Relaxed surfaces of Ga2GeO5 (Pnnm)

Miller indices refer to the conventional cell with roughly a = 8.1 Å, b = 8.3 Å, c = 5.9 Å. A slab's termination, or an adsorbate's site, needn't be the most stable one. Unless it was free, the lattice is the bulk crystal's, which may come from another functional.

A (110) slab (16 Ga, 8 Ge and 40 O atoms), relaxed in r2SCAN:
64
Lattice="5.8425 0 0 0 11.6014 0 0 0 27.2119" pbc="T T F"
O 1.506 0.192 7.129
O 4.336 0.192 7.129
O 2.921 9.329 7.807
Ge 2.921 11.101 7.817
Ga 0 0.758 7.925
O 0 2.497 8.628
Ga 2.921 8.504 9.395
O 2.921 11.538 9.615
O 0 0.05 9.677
O 2.921 6.701 9.958
O 0 6.76 10.217
Ge 0 2.543 10.344
O 1.455 9.271 10.277
O 4.388 9.271 10.277
O 0 4.335 10.71
Ga 1.493 5.592 10.716
Ga 4.349 5.592 10.716
Ge 0 8.463 10.731
Ga 1.446 11.346 10.809
Ga 4.396 11.346 10.809
O 2.921 4.356 10.923
O 1.414 1.853 11.219
O 4.428 1.853 11.219
Ga 2.921 2.681 11.954
O 2.921 10.908 12.064
O 0 11.017 12.098
O 0 8.383 12.466
O 1.503 6.108 12.626
O 4.34 6.108 12.626
O 2.921 3.743 13.535
Ge 2.921 5.463 13.469
Ga 0 6.851 13.604
Ga 0 9.965 13.608
O 2.921 1.472 13.677
Ge 2.921 11.353 13.743
O 1.503 10.708 14.586
O 4.34 10.708 14.586
O 0 8.433 14.746
O 0 5.799 15.114
O 2.921 5.908 15.148
Ga 2.921 2.534 15.258
O 1.414 3.362 15.993
O 4.428 3.362 15.993
O 2.921 0.859 16.289
Ga 1.446 5.471 16.402
Ga 4.396 5.471 16.402
O 0 0.88 16.502
Ge 0 8.353 16.48
Ga 1.493 11.225 16.496
Ga 4.349 11.225 16.496
Ge 0 2.672 16.868
O 1.455 7.545 16.935
O 4.388 7.545 16.935
O 0 10.057 16.995
O 2.921 10.115 17.253
O 0 5.165 17.535
O 2.921 5.278 17.597
Ga 2.921 8.312 17.817
O 0 2.718 18.583
Ga 0 4.457 19.286
Ge 2.921 5.716 19.395
O 2.921 7.487 19.405
O 1.506 5.023 20.083
O 4.336 5.023 20.083

A (110) slab with H2O added as an adsorbate (16 Ga, 8 Ge, 2 H and 41 O atoms), relaxed in r2SCAN with the first 51 atoms held:
67
Lattice="5.8425 0 0 0 11.6014 0 0 0 27.2119" pbc="T T F"
O 1.506 0.192 5.879
O 4.336 0.192 5.879
O 2.921 9.329 6.557
Ge 2.921 11.101 6.567
Ga 0 0.758 6.675
O 0 2.497 7.378
Ga 2.921 8.504 8.145
O 0 0.05 8.427
O 2.921 11.538 8.365
O 2.921 6.701 8.708
O 0 6.76 8.967
O 1.455 9.271 9.027
O 4.388 9.271 9.027
Ge 0 2.543 9.094
O 0 4.335 9.46
Ga 1.493 5.592 9.466
Ga 4.349 5.592 9.466
Ge 0 8.463 9.481
Ga 1.446 11.346 9.559
Ga 4.396 11.346 9.559
O 2.921 4.356 9.673
O 1.414 1.853 9.969
O 4.428 1.853 9.969
Ga 2.921 2.681 10.704
O 2.921 10.908 10.814
O 0 11.017 10.848
O 0 8.383 11.216
O 1.503 6.108 11.376
O 4.34 6.108 11.376
Ge 2.921 5.463 12.219
O 2.921 3.743 12.285
O 2.921 1.472 12.427
Ga 0 6.851 12.354
Ga 0 9.965 12.358
Ge 2.921 11.353 12.493
O 1.503 10.708 13.336
O 4.34 10.708 13.336
O 0 8.433 13.496
O 0 5.799 13.864
O 2.921 5.908 13.898
Ga 2.921 2.534 14.008
O 1.414 3.362 14.743
O 4.428 3.362 14.743
O 2.921 0.859 15.039
Ga 1.446 5.471 15.152
Ga 4.396 5.471 15.152
Ge 0 8.353 15.23
Ga 1.493 11.225 15.246
Ga 4.349 11.225 15.246
O 0 0.88 15.252
Ge 0 2.672 15.618
O 1.441 7.513 15.702
O 4.414 7.493 15.698
O 5.835 10.042 15.716
O 2.963 10.057 15.944
O 0.001 5.085 16.279
O 2.921 5.256 16.351
Ga 2.935 8.287 16.537
O 1.361 0.212 17.416
O 0.065 2.671 17.356
H 0.957 1.093 17.592
H 2.151 0.148 17.96
Ga 0.02 4.445 18.043
Ge 2.935 5.702 18.136
O 2.943 7.47 18.143
O 1.525 5.003 18.842
O 4.338 4.974 18.827

A (110) slab with H2O added as an adsorbate (16 Ga, 8 Ge, 2 H and 41 O atoms), relaxed in r2SCAN with the first 51 atoms held:
67
Lattice="5.8425 0 0 0 11.6014 0 0 0 27.2119" pbc="T T F"
O 1.506 0.192 5.879
O 4.336 0.192 5.879
O 2.921 9.329 6.557
Ge 2.921 11.101 6.567
Ga 0 0.758 6.675
O 0 2.497 7.378
Ga 2.921 8.504 8.145
O 0 0.05 8.427
O 2.921 11.538 8.365
O 2.921 6.701 8.708
O 0 6.76 8.967
O 1.455 9.271 9.027
O 4.388 9.271 9.027
Ge 0 2.543 9.094
O 0 4.335 9.46
Ga 1.493 5.592 9.466
Ga 4.349 5.592 9.466
Ge 0 8.463 9.481
Ga 1.446 11.346 9.559
Ga 4.396 11.346 9.559
O 2.921 4.356 9.673
O 1.414 1.853 9.969
O 4.428 1.853 9.969
Ga 2.921 2.681 10.704
O 2.921 10.908 10.814
O 0 11.017 10.848
O 0 8.383 11.216
O 1.503 6.108 11.376
O 4.34 6.108 11.376
Ge 2.921 5.463 12.219
O 2.921 3.743 12.285
O 2.921 1.472 12.427
Ga 0 6.851 12.354
Ga 0 9.965 12.358
Ge 2.921 11.353 12.493
O 1.503 10.708 13.336
O 4.34 10.708 13.336
O 0 8.433 13.496
O 0 5.799 13.864
O 2.921 5.908 13.898
Ga 2.921 2.534 14.008
O 1.414 3.362 14.743
O 4.428 3.362 14.743
O 2.921 0.859 15.039
Ga 1.446 5.471 15.152
Ga 4.396 5.471 15.152
Ge 0 8.353 15.23
Ga 1.493 11.225 15.246
Ga 4.349 11.225 15.246
O 0 0.88 15.252
Ge 0 2.672 15.618
O 1.478 7.533 15.616
O 4.365 7.532 15.617
O 0 10.066 15.699
O 2.922 10.119 16.001
O 0 5.175 16.29
O 2.921 5.255 16.355
Ga 2.922 8.312 16.505
O 0 2.731 17.339
Ga 5.842 4.467 18.028
Ge 2.92 5.712 18.125
O 2.918 7.497 18.127
O 5.833 8.284 18.058
H 0.757 7.872 18.483
H 5.056 7.893 18.481
O 1.486 5.085 18.841
O 4.352 5.081 18.841

A (110) slab with NH3 added as an adsorbate (16 Ga, 8 Ge, 3 H, 1 N and 40 O atoms), relaxed in r2SCAN with the first 51 atoms held:
68
Lattice="5.8425 0 0 0 11.6014 0 0 0 27.2119" pbc="T T F"
O 1.506 0.192 5.879
O 4.336 0.192 5.879
O 2.921 9.329 6.557
Ge 2.921 11.101 6.567
Ga 0 0.758 6.675
O 0 2.497 7.378
Ga 2.921 8.504 8.145
O 0 0.05 8.427
O 2.921 11.538 8.365
O 2.921 6.701 8.708
O 0 6.76 8.967
O 1.455 9.271 9.027
O 4.388 9.271 9.027
Ge 0 2.543 9.094
O 0 4.335 9.46
Ga 1.493 5.592 9.466
Ga 4.349 5.592 9.466
Ge 0 8.463 9.481
Ga 1.446 11.346 9.559
Ga 4.396 11.346 9.559
O 2.921 4.356 9.673
O 1.414 1.853 9.969
O 4.428 1.853 9.969
Ga 2.921 2.681 10.704
O 2.921 10.908 10.814
O 0 11.017 10.848
O 0 8.383 11.216
O 1.503 6.108 11.376
O 4.34 6.108 11.376
Ge 2.921 5.463 12.219
O 2.921 3.743 12.285
O 2.921 1.472 12.427
Ga 0 6.851 12.354
Ga 0 9.965 12.358
Ge 2.921 11.353 12.493
O 1.503 10.708 13.336
O 4.34 10.708 13.336
O 0 8.433 13.496
O 0 5.799 13.864
O 2.921 5.908 13.898
Ga 2.921 2.534 14.008
O 1.414 3.362 14.743
O 4.428 3.362 14.743
O 2.921 0.859 15.039
Ga 1.446 5.471 15.152
Ga 4.396 5.471 15.152
Ge 0 8.353 15.23
Ga 1.493 11.225 15.246
Ga 4.349 11.225 15.246
O 0 0.88 15.252
Ge 0 2.672 15.618
O 1.44 7.51 15.694
O 4.426 7.476 15.702
O 5.83 10.033 15.738
O 2.99 10.018 15.883
O 0.002 5.105 16.28
O 2.92 5.261 16.354
Ga 2.943 8.272 16.512
N 1.501 0.128 17.44
O 0.012 2.689 17.353
H 0.955 0.971 17.646
H 2.444 0.307 17.763
Ga 0.003 4.455 18.036
H 1.14 10.976 18.014
Ge 2.922 5.714 18.137
O 2.921 7.486 18.135
O 1.513 5.009 18.84
O 4.335 5.012 18.836

A (110) slab with NH3 added as an adsorbate (16 Ga, 8 Ge, 3 H, 1 N and 40 O atoms), relaxed in r2SCAN with the first 51 atoms held:
68
Lattice="5.8425 0 0 0 11.6014 0 0 0 27.2119" pbc="T T F"
O 1.506 0.192 5.879
O 4.336 0.192 5.879
O 2.921 9.329 6.557
Ge 2.921 11.101 6.567
Ga 0 0.758 6.675
O 0 2.497 7.378
Ga 2.921 8.504 8.145
O 0 0.05 8.427
O 2.921 11.538 8.365
O 2.921 6.701 8.708
O 0 6.76 8.967
O 1.455 9.271 9.027
O 4.388 9.271 9.027
Ge 0 2.543 9.094
O 0 4.335 9.46
Ga 1.493 5.592 9.466
Ga 4.349 5.592 9.466
Ge 0 8.463 9.481
Ga 1.446 11.346 9.559
Ga 4.396 11.346 9.559
O 2.921 4.356 9.673
O 1.414 1.853 9.969
O 4.428 1.853 9.969
Ga 2.921 2.681 10.704
O 2.921 10.908 10.814
O 0 11.017 10.848
O 0 8.383 11.216
O 1.503 6.108 11.376
O 4.34 6.108 11.376
Ge 2.921 5.463 12.219
O 2.921 3.743 12.285
O 2.921 1.472 12.427
Ga 0 6.851 12.354
Ga 0 9.965 12.358
Ge 2.921 11.353 12.493
O 1.503 10.708 13.336
O 4.34 10.708 13.336
O 0 8.433 13.496
O 0 5.799 13.864
O 2.921 5.908 13.898
Ga 2.921 2.534 14.008
O 1.414 3.362 14.743
O 4.428 3.362 14.743
O 2.921 0.859 15.039
Ga 1.446 5.471 15.152
Ga 4.396 5.471 15.152
Ge 0 8.353 15.23
Ga 1.493 11.225 15.246
Ga 4.349 11.225 15.246
O 0 0.88 15.252
Ge 0 2.672 15.618
O 1.443 7.522 15.737
O 4.359 7.589 15.698
O 0.015 10.062 15.752
O 2.946 10.138 15.999
O 5.839 5.128 16.292
O 2.927 5.213 16.341
Ga 2.837 8.35 16.724
O 0.097 2.665 17.335
Ga 0.055 4.395 18.032
H 0.829 9.951 18.045
Ge 3.014 5.593 18.134
O 3.271 7.324 18.184
N 1.438 9.163 18.23
H 0.864 8.371 18.509
O 4.327 4.731 18.843
O 1.506 5.106 18.827
H 2.013 9.373 19.038

A (110) slab with NH3 added as an adsorbate (16 Ga, 8 Ge, 3 H, 1 N and 40 O atoms), relaxed in r2SCAN with the first 51 atoms held:
68
Lattice="5.8425 0 0 0 11.6014 0 0 0 27.2119" pbc="T T F"
O 1.506 0.192 5.879
O 4.336 0.192 5.879
O 2.921 9.329 6.557
Ge 2.921 11.101 6.567
Ga 0 0.758 6.675
O 0 2.497 7.378
Ga 2.921 8.504 8.145
O 0 0.05 8.427
O 2.921 11.538 8.365
O 2.921 6.701 8.708
O 0 6.76 8.967
O 1.455 9.271 9.027
O 4.388 9.271 9.027
Ge 0 2.543 9.094
O 0 4.335 9.46
Ga 1.493 5.592 9.466
Ga 4.349 5.592 9.466
Ge 0 8.463 9.481
Ga 1.446 11.346 9.559
Ga 4.396 11.346 9.559
O 2.921 4.356 9.673
O 1.414 1.853 9.969
O 4.428 1.853 9.969
Ga 2.921 2.681 10.704
O 2.921 10.908 10.814
O 0 11.017 10.848
O 0 8.383 11.216
O 1.503 6.108 11.376
O 4.34 6.108 11.376
Ge 2.921 5.463 12.219
O 2.921 3.743 12.285
O 2.921 1.472 12.427
Ga 0 6.851 12.354
Ga 0 9.965 12.358
Ge 2.921 11.353 12.493
O 1.503 10.708 13.336
O 4.34 10.708 13.336
O 0 8.433 13.496
O 0 5.799 13.864
O 2.921 5.908 13.898
Ga 2.921 2.534 14.008
O 1.414 3.362 14.743
O 4.428 3.362 14.743
O 2.921 0.859 15.039
Ga 1.446 5.471 15.152
Ga 4.396 5.471 15.152
Ge 0 8.353 15.23
Ga 1.493 11.225 15.246
Ga 4.349 11.225 15.246
O 0 0.88 15.252
Ge 0 2.672 15.618
O 1.482 7.523 15.593
O 4.361 7.523 15.594
O 0 10.076 15.677
O 2.921 10.118 16.016
O 0 5.178 16.296
O 2.921 5.245 16.354
Ga 2.921 8.294 16.491
O 0 2.724 17.34
Ga 0.001 4.46 18.029
Ge 2.923 5.699 18.124
O 2.924 7.48 18.112
N 0.003 8.415 18.081
H 0.81 7.905 18.433
H 5.022 7.932 18.433
H 0.019 9.314 18.551
O 1.494 5.064 18.843
O 4.35 5.061 18.844
